Relaxed surfaces of AuSeTl (Cmcm)

Miller indices refer to the conventional cell with roughly a = 6.1 Å, b = 7.8 Å, c = 7.0 Å. A slab's termination, or an adsorbate's site, needn't be the most stable one. Unless it was free, the lattice is the bulk crystal's, which may come from another functional.

A (110) slab (4 Au, 4 Se and 4 Tl atoms), relaxed in r2SCAN:
12
Lattice="5.0587 0 0 0 7.0295 0 0 0 22.7573" pbc="T T F"
Tl 2.112 1.757 7.49
Se 1.234 5.272 7.711
Au 5.055 3.532 8.876
Au 5.055 7.012 8.876
Se 3.79 1.757 10.003
Tl 2.944 5.272 10.363
Tl 1.363 1.757 12.395
Se 0.516 5.272 12.754
Au 4.31 0.017 13.881
Au 4.31 3.497 13.881
Se 3.073 1.757 15.046
Tl 2.195 5.272 15.267
